Relaxed surfaces of FeGaIr2 (Fm-3m)

Miller indices refer to the conventional cell with roughly a = 6.0 Å. A slab's termination, or an adsorbate's site, needn't be the most stable one. Unless it was free, the lattice is the bulk crystal's, which may come from another functional.

A (110) slab (5 Fe, 5 Ga and 10 Ir atoms, net moment 22.2 μB), relaxed in r2SCAN:
20
Lattice="4.2618 0 0 0 6.0271 0 0 0 22.8437" pbc="T T F"
Ga 0 3.014 6.953
Fe 0 0 7.127
Ir 2.131 1.528 7.287
Ir 2.131 4.5 7.287
Ga 2.131 0 9.295
Ir 0 1.514 9.305
Fe 2.131 3.014 9.286
Ir 0 4.513 9.305
Fe 0 0 11.422
Ir 2.131 1.498 11.422
Ga 0 3.014 11.422
Ir 2.131 4.529 11.422
Ga 2.131 0 13.549
Ir 0 1.514 13.539
Ir 0 4.513 13.539
Fe 2.131 3.014 13.557
Ir 2.131 1.528 15.557
Ir 2.131 4.5 15.557
Fe 0 0 15.717
Ga 0 3.014 15.891

A (331) slab (16 Fe, 16 Ga and 32 Ir atoms, net moment 69.4 μB), relaxed in r2SCAN:
64
Lattice="8.5237 0 0 2.1309 9.2884 0 0 0 25.3818" pbc="T T F"
Ga 4.262 2.819 7.328
Ir 2.224 1.337 7.773
Ir 6.305 1.352 7.773
Fe 6.402 9.188 7.846
Fe 2.127 9.193 7.888
Ga 2.134 6.264 8.307
Ga 6.39 6.287 8.34
Ir 4.246 7.747 8.337
Ir 8.542 7.756 8.348
Ir 4.266 4.878 8.915
Ir 8.52 4.955 8.988
Fe 2.106 3.497 9.051
Fe 6.416 3.501 9.067
Ir 8.525 2.008 9.424
Ir 4.264 1.936 9.707
Ga 2.109 0.457 10.009
Ga 6.416 0.468 10.017
Ir 2.132 8.274 10.294
Ir 6.394 8.292 10.309
Fe 4.272 6.815 10.616
Fe 8.515 6.825 10.63
Ir 2.141 5.392 10.957
Ir 6.384 5.379 11.005
Ga 4.264 3.925 11.298
Ga 8.52 3.873 11.274
Ir 2.138 2.457 11.644
Ir 6.384 2.465 11.668
Fe 8.523 1.007 11.925
Fe 4.262 0.962 12.048
Ir 4.256 8.794 12.348
Ir 8.53 8.811 12.366
Ga 2.128 7.327 12.69
Ga 6.396 7.339 12.692
Ir 4.268 5.872 13.034
Ir 8.517 5.855 13.016
Fe 2.131 4.415 13.333
Fe 6.393 4.371 13.457
Ir 4.254 2.921 13.738
Ir 8.533 2.912 13.713
Ga 2.129 1.453 14.084
Ga 6.396 1.505 14.107
Ir 2.14 9.287 14.377
Ir 6.383 9.274 14.425
Fe 8.532 7.841 14.752
Fe 4.252 7.851 14.766
Ir 2.13 6.374 15.073
Ir 6.392 6.392 15.087
Ga 4.283 4.92 15.373
Ga 8.5 4.909 15.365
Ir 2.128 3.441 15.674
Ir 6.392 3.37 15.958
Fe 4.287 1.88 16.331
Fe 8.501 1.877 16.314
Ir 6.397 0.422 16.394
Ir 2.127 0.5 16.467
Ir 4.278 6.918 17.044
Ir 8.506 6.91 17.034
Ga 2.134 8.379 17.042
Ga 6.389 8.402 17.075
Fe 2.122 5.478 17.536
Fe 6.397 5.473 17.493
Ir 4.169 4.041 17.609
Ir 8.611 4.025 17.608
Ga 2.131 2.558 18.053

A (111) slab (6 Fe, 6 Ga and 12 Ir atoms, net moment 24.3 μB), relaxed in r2SCAN:
24
Lattice="4.2618 0 0 0 7.3817 0 0 0 24.7593" pbc="T T F"
Ga 0 2.422 7.321
Ir 2.131 1.289 8.21
Ir 0 4.823 8.275
Fe 2.131 3.701 8.753
Fe 0 7.38 8.787
Ir 2.131 6.187 9.666
Ir 0 2.454 9.876
Ga 2.131 1.21 10.686
Ga 0 4.957 10.7
Ir 0 0.002 11.503
Ir 2.131 3.693 11.498
Fe 0 2.461 12.38
Fe 2.131 6.151 12.38
Ir 2.131 1.228 13.261
Ir 0 4.919 13.257
Ga 2.131 3.711 14.074
Ga 0 7.346 14.059
Ir 0 2.468 14.884
Ir 2.131 6.116 15.094
Fe 2.131 1.22 16.007
Fe 0 4.923 15.972
Ir 0 0.099 16.485
Ir 2.131 3.632 16.55
Ga 0 2.499 17.438

A (211) slab (9 Fe, 9 Ga and 18 Ir atoms, net moment 40.1 μB), relaxed in r2SCAN:
36
Lattice="4.2618 0 0 0 10.4393 0 0 0 24.1623" pbc="T T F"
Ga 0 1.861 7.174
Fe 0 7.067 7.203
Ir 0 4.41 7.403
Ir 0 9.741 7.387
Ga 2.131 8.699 8.098
Fe 2.131 3.483 8.249
Ir 2.131 6.147 8.294
Ir 2.131 0.955 8.417
Ir 0 7.865 9.608
Fe 0 0.054 9.661
Ir 0 2.637 9.688
Ga 0 5.272 9.668
Ga 2.131 1.732 10.844
Fe 2.131 6.965 10.784
Ir 2.131 4.352 10.858
Ir 2.131 9.554 10.852
Ir 0 0.858 12.107
Fe 0 3.48 12.081
Ir 0 6.102 12.056
Ga 0 8.699 12.081
Ir 2.131 2.608 13.304
Ga 2.131 5.228 13.319
Ir 2.131 7.845 13.31
Fe 2.131 10.434 13.378
Ga 0 1.688 14.494
Ir 0 4.323 14.474
Fe 0 6.905 14.501
Ir 0 9.533 14.554
Ir 2.131 6.005 15.746
Ir 2.131 0.812 15.869
Fe 2.131 3.477 15.914
Ga 2.131 8.7 16.064
Ir 0 2.55 16.759
Ir 0 7.658 16.776
Ga 0 5.099 16.988
Fe 0 10.332 16.959
